Relaxed point defects in B (Pnnm)

Each is one defect in a periodic cell, named by the atoms that it adds and removes. Nearby atoms may have rearranged, and its site needn't be the most stable one. Unless it was free, the lattice is the bulk crystal's, which may come from another functional.

Cu in place of one B atom (B111Cu), loosely relaxed in r2SCAN:
112
Lattice="10.0631 0 0 5.0315 -5.5995 -6.9355 5.0315 5.5995 -6.9355" pbc="T T T"
B 16.843 -0.515 -11.859
B 11.792 -0.518 -11.83
B 13.333 0.53 -11.838
B 18.375 0.519 -11.836
B 8.354 -1.223 -11.274
B 13.374 -1.226 -11.265
B 11.751 1.227 -11.26
B 16.792 1.232 -11.273
B 9.194 -2.684 -10.416
B 14.226 -2.694 -10.407
B 11.821 -1.52 -10.395
B 16.853 -1.527 -10.439
B 9.22 0.046 -10.383
B 10.875 -0.044 -10.385
B 14.26 0.041 -10.406
B 15.912 -0.047 -10.423
B 8.281 1.516 -10.393
B 13.316 1.52 -10.394
B 10.904 2.685 -10.384
B 15.943 2.688 -10.425
B 8.326 -1.233 -9.537
B 13.377 -1.239 -9.533
B 11.768 1.227 -9.525
B 16.782 1.23 -9.547
B 6.701 -0.59 -9
B 11.801 -0.527 -8.955
B 13.355 0.514 -8.96
B 8.285 0.525 -8.945
B 15.82 -3.354 -8.382
B 10.809 -3.315 -8.376
B 9.272 -2.273 -8.382
B 14.285 -2.324 -8.38
B 10.844 2.297 -8.376
B 15.868 2.302 -8.401
B 14.333 3.332 -8.383
B 9.298 3.354 -8.382
B 5.763 -1.66 -7.879
B 14.261 -4.063 -7.805
B 9.225 -4.019 -7.805
B 10.864 -1.574 -7.808
B 14.313 1.552 -7.807
B 9.266 1.653 -7.833
B 5.84 4.043 -7.814
B 10.882 4.038 -7.802
B 8.398 -5.474 -6.939
B 13.427 -5.487 -6.94
B 5.758 -4.342 -6.936
B 10.788 -4.319 -6.937
B 6.68 -2.841 -6.936
B 11.727 -2.848 -6.935
B 13.379 -2.786 -6.935
B 8.341 -2.74 -6.935
B 9.313 -1.274 -6.934
B 14.346 -1.312 -6.935
Cu 6.856 -0.294 -6.935
B 11.735 -0.109 -6.931
B 13.437 0.091 -6.94
B 8.708 0.287 -6.933
B 10.807 1.279 -6.936
B 5.803 1.368 -6.935
B 6.733 2.771 -6.935
B 11.761 2.765 -6.935
B 13.428 2.83 -6.935
B 8.388 2.891 -6.934
B 9.329 4.345 -6.934
B 14.347 4.309 -6.935
B 6.692 5.487 -6.93
B 11.719 5.494 -6.938
B 14.26 -4.063 -6.064
B 9.226 -4.02 -6.063
B 10.864 -1.575 -6.065
B 14.312 1.553 -6.061
B 5.838 4.043 -6.06
B 10.883 4.038 -6.069
B 5.764 -1.66 -5.993
B 9.266 1.653 -6.035
B 5.76 -3.357 -5.489
B 10.811 -3.319 -5.494
B 4.224 -2.328 -5.491
B 9.273 -2.277 -5.488
B 5.805 2.3 -5.47
B 10.847 2.294 -5.495
B 4.271 3.329 -5.487
B 9.302 3.351 -5.488
B 6.702 -0.59 -4.869
B 11.804 -0.523 -4.917
B 8.284 0.526 -4.928
B 13.358 0.518 -4.911
B 3.315 -1.238 -4.335
B 8.325 -1.236 -4.33
B 6.717 1.229 -4.326
B 11.768 1.227 -4.348
B 4.163 -2.694 -3.475
B 9.195 -2.685 -3.46
B 11.821 -1.52 -3.478
B 4.197 0.041 -3.463
B 9.22 0.046 -3.49
B 10.875 -0.045 -3.487
B 3.253 1.52 -3.475
B 8.282 1.517 -3.48
B 10.904 2.685 -3.471
B 6.79 -1.527 -3.429
B 5.849 -0.048 -3.446
B 5.88 2.687 -3.438
B 3.31 -1.227 -2.603
B 8.355 -1.223 -2.595
B 6.73 1.233 -2.601
B 11.751 1.225 -2.614
B 1.726 -0.522 -2.041
B 6.78 -0.517 -2.01
B 3.267 0.526 -2.032
B 8.312 0.517 -2.035

Cu in place of one B atom (B111Cu, charge +2), relaxed in r2SCAN:
112
Lattice="10.0631 0 0 5.0315 -5.5995 -6.9355 5.0315 5.5995 -6.9355" pbc="T T T"
B 11.794 -0.521 -11.836
B 16.84 -0.518 -11.845
B 13.336 0.527 -11.843
B 18.382 0.526 -11.834
B 8.356 -1.228 -11.264
B 13.375 -1.22 -11.265
B 11.755 1.223 -11.267
B 16.803 1.232 -11.272
B 9.198 -2.692 -10.415
B 14.227 -2.679 -10.397
B 11.825 -1.52 -10.397
B 16.865 -1.531 -10.406
B 9.233 0.037 -10.386
B 10.88 -0.044 -10.39
B 14.26 0.047 -10.405
B 15.909 -0.034 -10.412
B 8.285 1.53 -10.379
B 13.313 1.522 -10.403
B 10.91 2.686 -10.434
B 15.946 2.689 -10.438
B 8.349 -1.233 -9.537
B 13.379 -1.23 -9.533
B 11.764 1.232 -9.53
B 16.783 1.23 -9.542
B 6.731 -0.539 -8.974
B 11.804 -0.524 -8.958
B 13.346 0.517 -8.967
B 8.294 0.511 -8.926
B 10.827 -3.33 -8.377
B 15.827 -3.332 -8.387
B 9.295 -2.287 -8.389
B 14.291 -2.309 -8.386
B 10.842 2.31 -8.396
B 15.859 2.288 -8.402
B 14.323 3.328 -8.385
B 9.307 3.378 -8.393
B 5.764 -1.622 -7.865
B 9.257 1.685 -7.871
B 14.271 -4.053 -7.812
B 9.235 -4.024 -7.811
B 10.897 -1.603 -7.815
B 14.278 1.553 -7.818
B 5.839 4.034 -7.818
B 10.887 4.041 -7.813
B 8.396 -5.466 -6.94
B 13.452 -5.474 -6.941
B 5.775 -4.328 -6.938
B 10.795 -4.332 -6.938
B 11.747 -2.871 -6.938
B 6.687 -2.807 -6.937
B 13.394 -2.777 -6.937
B 8.359 -2.735 -6.937
B 9.374 -1.315 -6.937
B 14.339 -1.299 -6.936
Cu 6.998 -0.268 -6.936
B 11.733 -0.12 -6.933
B 13.421 0.094 -6.941
B 9.011 0.286 -6.944
B 10.764 1.259 -6.938
B 5.727 1.376 -6.94
B 6.721 2.748 -6.939
B 11.746 2.751 -6.937
B 13.415 2.829 -6.936
B 8.382 2.894 -6.937
B 9.319 4.35 -6.936
B 14.353 4.3 -6.937
B 6.694 5.49 -6.934
B 11.716 5.471 -6.931
B 14.271 -4.054 -6.06
B 9.235 -4.024 -6.062
B 10.897 -1.603 -6.061
B 14.28 1.552 -6.056
B 5.839 4.033 -6.058
B 10.887 4.04 -6.064
B 5.764 -1.623 -6.012
B 9.255 1.683 -6.001
B 5.767 -3.336 -5.489
B 10.829 -3.334 -5.497
B 4.23 -2.314 -5.488
B 9.297 -2.29 -5.486
B 5.8 2.282 -5.475
B 10.842 2.305 -5.477
B 4.263 3.324 -5.488
B 9.308 3.374 -5.481
B 6.734 -0.534 -4.901
B 11.806 -0.522 -4.915
B 8.296 0.515 -4.948
B 13.348 0.518 -4.909
B 3.315 -1.231 -4.338
B 8.349 -1.232 -4.335
B 6.72 1.232 -4.335
B 11.763 1.23 -4.347
B 4.166 -2.68 -3.485
B 9.199 -2.692 -3.475
B 6.802 -1.53 -3.472
B 11.825 -1.521 -3.476
B 4.197 0.046 -3.47
B 5.846 -0.034 -3.464
B 9.234 0.036 -3.486
B 10.881 -0.045 -3.483
B 3.25 1.521 -3.473
B 8.284 1.531 -3.492
B 5.884 2.69 -3.419
B 10.912 2.684 -3.434
B 3.314 -1.22 -2.607
B 8.356 -1.229 -2.608
B 6.74 1.231 -2.605
B 11.757 1.223 -2.61
B 1.73 -0.524 -2.038
B 6.775 -0.522 -2.03
B 3.271 0.525 -2.032
B 8.318 0.522 -2.04

Cu in place of one B atom (B111Cu, charge +1, atomic moments summing to 0.7 μB), loosely relaxed in r2SCAN:
112
Lattice="10.0631 0 0 5.0315 -5.5995 -6.9355 5.0315 5.5995 -6.9355" pbc="T T T"
B 16.836 -0.514 -11.853
B 11.788 -0.517 -11.836
B 13.33 0.53 -11.842
B 18.377 0.527 -11.835
B 8.351 -1.224 -11.272
B 13.37 -1.221 -11.266
B 11.749 1.227 -11.265
B 16.794 1.233 -11.272
B 9.192 -2.688 -10.423
B 14.222 -2.685 -10.403
B 11.819 -1.519 -10.398
B 16.857 -1.529 -10.424
B 9.223 0.04 -10.385
B 10.873 -0.043 -10.389
B 14.255 0.046 -10.406
B 15.906 -0.038 -10.418
B 8.277 1.525 -10.382
B 13.31 1.522 -10.399
B 10.903 2.687 -10.412
B 15.94 2.69 -10.423
B 8.334 -1.234 -9.541
B 13.375 -1.232 -9.534
B 11.761 1.23 -9.529
B 16.777 1.228 -9.543
B 6.717 -0.567 -8.986
B 11.799 -0.525 -8.958
B 13.346 0.518 -8.963
B 8.279 0.511 -8.931
B 10.818 -3.325 -8.379
B 15.824 -3.342 -8.385
B 9.282 -2.284 -8.387
B 14.291 -2.311 -8.384
B 10.836 2.306 -8.389
B 15.853 2.304 -8.397
B 14.317 3.336 -8.383
B 9.297 3.371 -8.389
B 5.772 -1.638 -7.874
B 9.253 1.673 -7.854
B 14.262 -4.052 -7.81
B 9.23 -4.022 -7.811
B 10.882 -1.592 -7.815
B 14.282 1.568 -7.813
B 5.83 4.045 -7.817
B 10.875 4.044 -7.809
B 8.39 -5.47 -6.941
B 13.436 -5.477 -6.943
B 5.761 -4.332 -6.939
B 10.788 -4.326 -6.939
B 11.737 -2.862 -6.939
B 6.685 -2.827 -6.938
B 13.387 -2.773 -6.938
B 8.35 -2.743 -6.938
B 9.35 -1.304 -6.938
B 14.347 -1.298 -6.937
Cu 6.923 -0.252 -6.937
B 11.732 -0.113 -6.934
B 13.428 0.098 -6.942
B 8.879 0.28 -6.943
B 10.781 1.266 -6.938
B 5.746 1.381 -6.939
B 6.717 2.774 -6.939
B 11.741 2.764 -6.938
B 13.408 2.837 -6.938
B 8.375 2.896 -6.938
B 9.317 4.349 -6.937
B 14.341 4.314 -6.937
B 6.687 5.493 -6.933
B 11.715 5.485 -6.935
B 14.262 -4.053 -6.064
B 9.231 -4.023 -6.064
B 10.882 -1.592 -6.064
B 14.283 1.567 -6.061
B 5.83 4.044 -6.061
B 10.875 4.043 -6.068
B 5.773 -1.638 -6.004
B 9.252 1.671 -6.019
B 5.763 -3.345 -5.492
B 10.82 -3.329 -5.497
B 4.23 -2.315 -5.492
B 9.284 -2.287 -5.489
B 5.792 2.3 -5.48
B 10.838 2.301 -5.487
B 4.256 3.332 -5.494
B 9.3 3.367 -5.487
B 6.719 -0.563 -4.89
B 11.801 -0.522 -4.918
B 8.28 0.515 -4.946
B 13.348 0.521 -4.914
B 3.312 -1.233 -4.339
B 8.334 -1.234 -4.333
B 6.714 1.228 -4.337
B 11.76 1.23 -4.35
B 4.16 -2.686 -3.483
B 9.192 -2.688 -3.465
B 6.794 -1.529 -3.454
B 11.819 -1.519 -3.478
B 4.193 0.045 -3.47
B 5.843 -0.039 -3.458
B 9.223 0.041 -3.491
B 10.874 -0.043 -3.487
B 3.247 1.522 -3.477
B 8.277 1.526 -3.493
B 10.904 2.686 -3.454
B 5.878 2.691 -3.44
B 3.307 -1.221 -2.607
B 8.351 -1.224 -2.603
B 6.731 1.233 -2.607
B 11.75 1.226 -2.614
B 1.723 -0.52 -2.04
B 6.771 -0.517 -2.023
B 3.265 0.527 -2.035
B 8.313 0.524 -2.041

Cu in place of one B atom (B111Cu, charge -2), relaxed in r2SCAN:
112
Lattice="10.0631 0 0 5.0315 -5.5995 -6.9355 5.0315 5.5995 -6.9355" pbc="T T T"
B 11.837 -0.542 -11.851
B 16.844 -0.515 -11.845
B 13.354 0.518 -11.84
B 18.344 0.563 -11.832
B 8.36 -1.213 -11.274
B 13.4 -1.244 -11.264
B 11.77 1.232 -11.304
B 16.786 1.237 -11.262
B 10.912 2.717 -10.501
B 9.207 -2.688 -10.405
B 14.243 -2.683 -10.389
B 11.839 -1.522 -10.41
B 16.869 -1.51 -10.405
B 10.89 -0.035 -10.424
B 14.264 0.046 -10.404
B 15.917 -0.046 -10.4
B 9.229 0.061 -10.405
B 8.286 1.531 -10.389
B 13.319 1.523 -10.405
B 15.944 2.697 -10.393
B 15.944 -2.879 -10.297
B 8.358 -1.214 -9.537
B 13.387 -1.229 -9.531
B 11.769 1.237 -9.548
B 16.79 1.232 -9.523
B 6.771 -0.522 -8.964
B 11.801 -0.52 -8.977
B 8.315 0.53 -8.958
B 13.348 0.524 -8.968
B 10.815 -3.307 -8.381
B 15.84 -3.236 -8.439
B 9.29 -2.261 -8.381
B 14.298 -2.287 -8.379
B 10.849 2.271 -8.382
B 15.858 2.257 -8.374
B 9.315 3.322 -8.377
B 14.341 3.345 -8.382
B 9.248 -4.034 -7.8
B 14.148 -3.969 -7.842
B 5.849 -1.57 -7.811
B 10.86 -1.543 -7.807
B 9.274 1.568 -7.805
B 14.283 1.553 -7.794
B 5.826 4.03 -7.824
B 10.916 4.021 -7.805
Cu 5.747 -4.589 -6.962
B 8.479 -5.523 -6.94
B 13.5 -5.436 -6.945
B 10.816 -4.303 -6.937
B 6.73 -2.818 -6.939
B 11.72 -2.812 -6.936
B 8.374 -2.746 -6.937
B 13.353 -2.724 -6.935
B 9.308 -1.272 -6.936
B 14.346 -1.294 -6.932
B 6.692 -0.131 -6.932
B 11.738 -0.107 -6.928
B 8.399 0.119 -6.939
B 13.452 0.095 -6.936
B 5.769 1.261 -6.938
B 10.828 1.286 -6.937
B 11.778 2.745 -6.937
B 6.739 2.782 -6.935
B 8.403 2.84 -6.935
B 13.419 2.838 -6.936
B 9.385 4.3 -6.935
B 14.337 4.314 -6.936
B 6.925 5.111 -6.905
B 11.757 5.519 -6.93
B 9.248 -4.033 -6.069
B 5.85 -1.575 -6.064
B 10.859 -1.544 -6.068
B 9.274 1.567 -6.064
B 14.284 1.553 -6.073
B 10.917 4.02 -6.07
B 14.157 -3.977 -6.034
B 5.823 4.022 -6.045
B 10.817 -3.311 -5.491
B 4.243 -2.298 -5.492
B 9.293 -2.265 -5.492
B 5.798 2.252 -5.496
B 10.854 2.266 -5.49
B 4.276 3.341 -5.489
B 9.32 3.318 -5.494
B 5.784 -3.253 -5.447
B 6.772 -0.523 -4.91
B 11.805 -0.517 -4.895
B 8.316 0.531 -4.915
B 13.351 0.527 -4.901
B 6.724 1.231 -4.352
B 3.322 -1.231 -4.335
B 8.357 -1.217 -4.334
B 11.769 1.237 -4.325
B 4.182 -2.683 -3.502
B 9.207 -2.688 -3.468
B 6.806 -1.512 -3.472
B 11.838 -1.522 -3.462
B 4.2 0.043 -3.465
B 5.853 -0.049 -3.473
B 9.229 0.06 -3.468
B 3.256 1.522 -3.461
B 8.285 1.53 -3.485
B 5.881 2.697 -3.461
B 10.889 -0.035 -3.45
B 3.334 -1.246 -2.602
B 8.359 -1.214 -2.596
B 6.723 1.235 -2.615
B 11.767 1.229 -2.567
B 1.765 -0.545 -2.018
B 6.777 -0.521 -2.029
B 3.285 0.51 -2.028
B 8.277 0.558 -2.042

Cu in place of one B atom (B111Cu, charge +4), loosely relaxed in r2SCAN:
112
Lattice="10.0631 0 0 5.0315 -5.5995 -6.9355 5.0315 5.5995 -6.9355" pbc="T T T"
B 18.349 0.524 -11.859
B 11.827 -0.55 -11.822
B 16.839 -0.504 -11.846
B 13.343 0.53 -11.842
B 8.35 -1.216 -11.276
B 13.404 -1.225 -11.251
B 11.751 1.216 -11.31
B 16.788 1.233 -11.28
B 9.194 -2.672 -10.366
B 11.822 -1.536 -10.39
B 16.877 -1.51 -10.419
B 10.878 -0.053 -10.408
B 9.232 0.048 -10.416
B 15.913 -0.042 -10.403
B 14.263 0.061 -10.402
B 8.29 1.535 -10.423
B 13.316 1.54 -10.411
B 10.96 2.67 -10.388
B 15.948 2.67 -10.417
B 14.174 -2.655 -10.318
B 8.352 -1.211 -9.538
B 13.367 -1.2 -9.522
B 11.753 1.225 -9.547
B 16.795 1.239 -9.543
B 6.77 -0.508 -8.971
B 11.791 -0.523 -8.961
B 8.318 0.541 -8.973
B 13.34 0.542 -8.962
B 15.768 -3.203 -8.58
B 10.834 -3.321 -8.387
B 9.294 -2.281 -8.392
B 14.277 -2.236 -8.391
B 10.819 2.29 -8.388
B 15.844 2.29 -8.394
B 9.308 3.332 -8.409
B 14.303 3.328 -8.389
B 14.181 -3.967 -7.859
B 5.806 4.043 -7.852
B 9.264 -4.037 -7.814
B 5.829 -1.55 -7.822
B 10.876 -1.574 -7.817
B 9.227 1.582 -7.802
B 14.285 1.589 -7.81
B 10.895 4.042 -7.815
Cu 5.947 -4.751 -7.198
B 8.477 -5.432 -6.951
B 6.711 -2.813 -6.968
B 8.388 -2.771 -6.957
B 8.408 0.109 -6.951
B 13.437 0.158 -6.95
B 13.525 -5.377 -6.943
B 10.843 -4.314 -6.942
B 11.737 -2.843 -6.943
B 13.4 -2.719 -6.926
B 9.318 -1.287 -6.946
B 14.352 -1.244 -6.935
B 6.702 -0.11 -6.927
B 11.71 -0.111 -6.935
B 5.775 1.285 -6.937
B 10.794 1.284 -6.927
B 6.7 2.812 -6.933
B 11.752 2.768 -6.931
B 8.391 2.883 -6.92
B 13.405 2.868 -6.934
B 9.345 4.338 -6.933
B 14.357 4.35 -6.934
B 11.736 5.466 -6.942
B 7.197 4.646 -6.742
B 9.259 -4.034 -6.067
B 14.239 -3.989 -6.055
B 5.831 -1.576 -6.084
B 10.871 -1.577 -6.075
B 9.227 1.58 -6.052
B 14.275 1.584 -6.056
B 10.899 4.049 -6.061
B 5.776 3.998 -5.995
B 5.781 -3.322 -5.485
B 10.832 -3.319 -5.495
B 4.256 -2.273 -5.485
B 9.283 -2.285 -5.503
B 5.768 2.268 -5.472
B 10.815 2.302 -5.462
B 4.229 3.317 -5.472
B 9.32 3.328 -5.445
B 6.771 -0.519 -4.916
B 11.805 -0.528 -4.931
B 8.31 0.536 -4.913
B 13.341 0.535 -4.911
B 11.762 1.202 -4.35
B 3.31 -1.22 -4.341
B 8.35 -1.222 -4.344
B 6.726 1.23 -4.34
B 4.147 -2.665 -3.518
B 9.195 -2.673 -3.509
B 6.803 -1.523 -3.475
B 11.814 -1.531 -3.5
B 5.845 -0.053 -3.483
B 10.873 -0.062 -3.5
B 4.195 0.045 -3.465
B 9.226 0.043 -3.477
B 8.287 1.524 -3.455
B 11.022 2.652 -3.502
B 3.258 1.535 -3.445
B 5.887 2.667 -3.446
B 3.316 -1.225 -2.6
B 8.349 -1.226 -2.603
B 6.716 1.221 -2.605
B 11.735 1.191 -2.578
B 1.703 -0.555 -2.063
B 6.765 -0.524 -2.043
B 3.273 0.502 -2.026
B 8.272 0.505 -2.032

Cu in place of one B atom (B111Cu, charge -1, atomic moments summing to 0.7 μB), loosely relaxed in r2SCAN:
112
Lattice="10.0631 0 0 5.0315 -5.5995 -6.9355 5.0315 5.5995 -6.9355" pbc="T T T"
B 11.841 -0.535 -11.841
B 16.845 -0.51 -11.847
B 13.358 0.524 -11.842
B 18.35 0.564 -11.833
B 8.357 -1.213 -11.273
B 13.405 -1.236 -11.265
B 11.769 1.236 -11.305
B 16.792 1.24 -11.264
B 10.913 2.719 -10.496
B 9.205 -2.681 -10.393
B 14.244 -2.679 -10.393
B 11.841 -1.52 -10.408
B 16.867 -1.506 -10.406
B 10.891 -0.032 -10.423
B 15.919 -0.04 -10.403
B 9.233 0.061 -10.407
B 14.268 0.052 -10.406
B 8.292 1.533 -10.39
B 13.319 1.529 -10.408
B 15.95 2.694 -10.406
B 15.945 -2.876 -10.301
B 8.356 -1.212 -9.539
B 13.39 -1.223 -9.532
B 11.769 1.241 -9.55
B 16.798 1.237 -9.531
B 6.771 -0.515 -8.965
B 11.804 -0.515 -8.977
B 8.32 0.532 -8.958
B 13.348 0.529 -8.97
B 10.826 -3.303 -8.377
B 15.843 -3.233 -8.444
B 9.289 -2.262 -8.379
B 14.301 -2.282 -8.38
B 10.85 2.276 -8.384
B 15.863 2.267 -8.376
B 9.315 3.326 -8.379
B 14.329 3.336 -8.382
B 9.255 -4.021 -7.801
B 14.153 -3.97 -7.847
B 5.849 -1.568 -7.813
B 10.863 -1.547 -7.811
B 9.273 1.573 -7.807
B 14.29 1.566 -7.802
B 5.833 4.019 -7.827
B 10.913 4.024 -7.809
Cu 5.766 -4.612 -6.981
B 8.5 -5.494 -6.938
B 13.504 -5.433 -6.944
B 10.823 -4.304 -6.937
B 6.731 -2.819 -6.942
B 11.728 -2.807 -6.936
B 8.375 -2.741 -6.938
B 13.363 -2.719 -6.934
B 9.314 -1.267 -6.937
B 14.349 -1.284 -6.934
B 6.696 -0.129 -6.935
B 11.733 -0.101 -6.929
B 8.403 0.122 -6.94
B 13.446 0.111 -6.939
B 5.776 1.264 -6.938
B 10.823 1.29 -6.937
B 6.744 2.77 -6.935
B 8.407 2.844 -6.935
B 11.772 2.75 -6.937
B 13.42 2.843 -6.937
B 9.382 4.306 -6.935
B 14.353 4.326 -6.935
B 6.965 5.056 -6.881
B 11.761 5.514 -6.93
B 9.256 -4.02 -6.067
B 5.85 -1.574 -6.063
B 10.862 -1.548 -6.065
B 9.273 1.572 -6.062
B 14.289 1.564 -6.065
B 10.913 4.024 -6.066
B 14.169 -3.98 -6.033
B 5.826 4.004 -6.04
B 5.787 -3.261 -5.453
B 10.828 -3.305 -5.495
B 4.247 -2.293 -5.492
B 9.29 -2.265 -5.496
B 5.8 2.26 -5.494
B 10.855 2.271 -5.488
B 4.263 3.33 -5.488
B 9.321 3.322 -5.492
B 6.77 -0.517 -4.909
B 11.808 -0.511 -4.898
B 8.32 0.533 -4.916
B 13.351 0.532 -4.898
B 3.325 -1.224 -4.336
B 8.355 -1.214 -4.333
B 6.731 1.234 -4.345
B 11.769 1.241 -4.325
B 4.182 -2.68 -3.498
B 9.206 -2.68 -3.479
B 6.804 -1.509 -3.47
B 11.839 -1.518 -3.468
B 4.202 0.049 -3.463
B 5.854 -0.043 -3.47
B 10.89 -0.033 -3.454
B 9.232 0.06 -3.468
B 3.255 1.528 -3.456
B 8.29 1.532 -3.485
B 5.887 2.694 -3.453
B 3.335 -1.237 -2.6
B 8.357 -1.213 -2.597
B 6.728 1.237 -2.613
B 11.765 1.231 -2.566
B 1.763 -0.539 -2.028
B 6.778 -0.516 -2.027
B 3.286 0.514 -2.025
B 8.282 0.56 -2.042

Cu in place of one B atom (B111Cu, charge +3, atomic moments summing to 0.7 μB), loosely relaxed in r2SCAN:
112
Lattice="10.0631 0 0 5.0315 -5.5995 -6.9355 5.0315 5.5995 -6.9355" pbc="T T T"
B 18.357 0.528 -11.853
B 11.832 -0.562 -11.815
B 16.835 -0.507 -11.844
B 13.344 0.533 -11.84
B 8.345 -1.221 -11.273
B 11.754 1.216 -11.316
B 16.791 1.233 -11.279
B 13.403 -1.236 -11.247
B 9.192 -2.677 -10.364
B 14.214 -2.682 -10.351
B 11.83 -1.542 -10.386
B 16.867 -1.511 -10.411
B 10.878 -0.058 -10.408
B 9.23 0.046 -10.413
B 15.912 -0.038 -10.404
B 14.263 0.052 -10.404
B 8.289 1.53 -10.418
B 13.315 1.537 -10.407
B 10.948 2.676 -10.366
B 15.943 2.677 -10.429
B 11.753 1.222 -9.554
B 8.348 -1.212 -9.539
B 13.381 -1.218 -9.518
B 16.793 1.244 -9.544
B 6.767 -0.502 -8.971
B 11.799 -0.529 -8.963
B 8.311 0.537 -8.971
B 13.344 0.532 -8.965
B 15.826 -3.197 -8.526
B 10.84 -3.323 -8.387
B 9.3 -2.274 -8.394
B 14.298 -2.274 -8.387
B 10.808 2.299 -8.396
B 15.844 2.295 -8.395
B 9.298 3.335 -8.417
B 14.304 3.326 -8.388
B 5.804 4.058 -7.855
B 9.269 -4.026 -7.815
B 14.216 -4.008 -7.829
B 10.881 -1.573 -7.819
B 5.829 -1.542 -7.817
B 9.222 1.586 -7.809
B 14.283 1.584 -7.811
B 10.883 4.055 -7.821
Cu 6.106 -4.777 -7.271
B 8.463 -5.405 -6.966
B 6.735 -2.799 -6.998
B 8.394 -2.748 -6.959
B 9.329 -1.275 -6.95
B 8.406 0.112 -6.953
B 13.44 0.142 -6.951
B 13.496 -5.412 -6.932
B 10.837 -4.314 -6.942
B 11.745 -2.842 -6.945
B 13.402 -2.739 -6.924
B 14.351 -1.265 -6.93
B 6.702 -0.112 -6.942
B 11.709 -0.105 -6.937
B 5.774 1.282 -6.939
B 10.792 1.293 -6.943
B 6.692 2.816 -6.934
B 11.742 2.779 -6.943
B 8.381 2.888 -6.922
B 13.401 2.864 -6.94
B 9.321 4.339 -6.942
B 14.352 4.346 -6.933
B 11.747 5.485 -6.938
B 7.253 4.607 -6.655
B 9.257 -4.023 -6.07
B 14.246 -4.02 -6.053
B 5.845 -1.591 -6.083
B 10.875 -1.574 -6.08
B 9.225 1.586 -6.058
B 14.27 1.577 -6.061
B 10.883 4.06 -6.063
B 5.769 3.994 -5.996
B 5.793 -3.374 -5.536
B 10.833 -3.317 -5.499
B 4.257 -2.3 -5.493
B 9.287 -2.278 -5.506
B 5.761 2.263 -5.473
B 10.824 2.301 -5.483
B 4.224 3.311 -5.474
B 9.318 3.33 -5.453
B 6.764 -0.533 -4.914
B 11.808 -0.515 -4.942
B 8.303 0.53 -4.921
B 13.345 0.534 -4.909
B 11.763 1.222 -4.358
B 3.31 -1.223 -4.344
B 8.346 -1.226 -4.347
B 6.724 1.223 -4.344
B 4.154 -2.677 -3.536
B 9.194 -2.675 -3.502
B 6.804 -1.525 -3.47
B 11.81 -1.523 -3.513
B 5.846 -0.054 -3.477
B 4.197 0.041 -3.467
B 9.226 0.045 -3.487
B 10.873 -0.048 -3.519
B 8.284 1.522 -3.47
B 10.959 2.679 -3.485
B 3.254 1.528 -3.444
B 5.885 2.667 -3.446
B 3.305 -1.226 -2.605
B 8.354 -1.223 -2.606
B 6.727 1.221 -2.608
B 11.736 1.206 -2.596
B 1.68 -0.551 -2.08
B 6.773 -0.52 -2.042
B 3.268 0.498 -2.03
B 8.298 0.514 -2.041

Zn in place of one B atom (B111Zn, charge +1), loosely relaxed in r2SCAN:
112
Lattice="10.0631 0 0 5.0315 -5.5995 -6.9355 5.0315 5.5995 -6.9355" pbc="T T T"
B 16.847 -0.516 -11.865
B 11.797 -0.513 -11.833
B 13.34 0.53 -11.838
B 18.387 0.522 -11.843
B 8.36 -1.227 -11.282
B 13.377 -1.222 -11.263
B 11.759 1.227 -11.261
B 16.801 1.23 -11.274
B 9.202 -2.689 -10.434
B 14.231 -2.689 -10.394
B 11.828 -1.521 -10.398
B 16.866 -1.538 -10.45
B 9.232 0.037 -10.394
B 10.882 -0.046 -10.388
B 14.265 0.043 -10.404
B 15.915 -0.048 -10.428
B 8.286 1.519 -10.397
B 13.32 1.521 -10.393
B 10.912 2.68 -10.392
B 15.95 2.687 -10.404
B 8.341 -1.242 -9.546
B 13.385 -1.234 -9.531
B 11.768 1.225 -9.524
B 16.789 1.217 -9.545
B 6.727 -0.605 -9.018
B 11.807 -0.528 -8.956
B 8.291 0.504 -8.962
B 13.356 0.518 -8.956
B 15.838 -3.355 -8.385
B 10.826 -3.328 -8.38
B 9.289 -2.287 -8.387
B 14.305 -2.316 -8.383
B 10.833 2.306 -8.39
B 15.856 2.321 -8.397
B 14.319 3.341 -8.381
B 9.3 3.374 -8.39
B 5.797 -1.66 -7.878
B 9.238 1.679 -7.861
B 14.275 -4.054 -7.805
B 9.241 -4.024 -7.811
B 10.89 -1.598 -7.815
B 14.29 1.584 -7.81
B 10.874 4.042 -7.804
B 5.834 4.061 -7.817
B 8.397 -5.469 -6.941
B 13.437 -5.475 -6.943
B 5.767 -4.336 -6.938
B 10.796 -4.329 -6.939
B 11.748 -2.866 -6.938
B 6.701 -2.847 -6.937
B 13.4 -2.773 -6.937
B 8.361 -2.749 -6.936
B 9.356 -1.312 -6.936
B 14.367 -1.297 -6.937
Zn 6.88 -0.183 -6.935
B 11.744 -0.117 -6.934
B 13.447 0.102 -6.941
B 8.948 0.287 -6.943
B 10.768 1.254 -6.937
B 5.747 1.419 -6.938
B 6.716 2.798 -6.938
B 11.735 2.761 -6.937
B 13.406 2.84 -6.937
B 8.377 2.906 -6.937
B 14.339 4.319 -6.936
B 9.323 4.35 -6.936
B 6.695 5.496 -6.932
B 11.724 5.485 -6.937
B 14.274 -4.055 -6.067
B 9.241 -4.025 -6.062
B 10.89 -1.598 -6.062
B 14.29 1.583 -6.062
B 10.874 4.042 -6.072
B 5.833 4.061 -6.059
B 5.797 -1.66 -5.998
B 9.238 1.676 -6.01
B 5.777 -3.358 -5.49
B 10.829 -3.332 -5.495
B 4.243 -2.321 -5.492
B 9.292 -2.291 -5.487
B 5.795 2.318 -5.478
B 10.834 2.3 -5.484
B 4.259 3.337 -5.493
B 9.303 3.37 -5.484
B 6.729 -0.602 -4.857
B 11.809 -0.526 -4.919
B 8.292 0.51 -4.912
B 13.358 0.52 -4.919
B 11.767 1.224 -4.353
B 3.322 -1.234 -4.341
B 8.34 -1.241 -4.325
B 6.725 1.218 -4.333
B 4.169 -2.69 -3.489
B 9.203 -2.688 -3.455
B 11.828 -1.522 -3.477
B 4.202 0.043 -3.47
B 9.231 0.038 -3.48
B 10.883 -0.047 -3.486
B 3.257 1.52 -3.482
B 8.286 1.521 -3.475
B 5.888 2.687 -3.458
B 10.912 2.678 -3.472
B 6.803 -1.537 -3.426
B 5.852 -0.049 -3.447
B 3.315 -1.222 -2.608
B 8.361 -1.227 -2.59
B 6.738 1.23 -2.604
B 11.76 1.226 -2.617
B 1.732 -0.517 -2.041
B 6.782 -0.518 -2.009
B 3.275 0.528 -2.037
B 8.323 0.519 -2.032
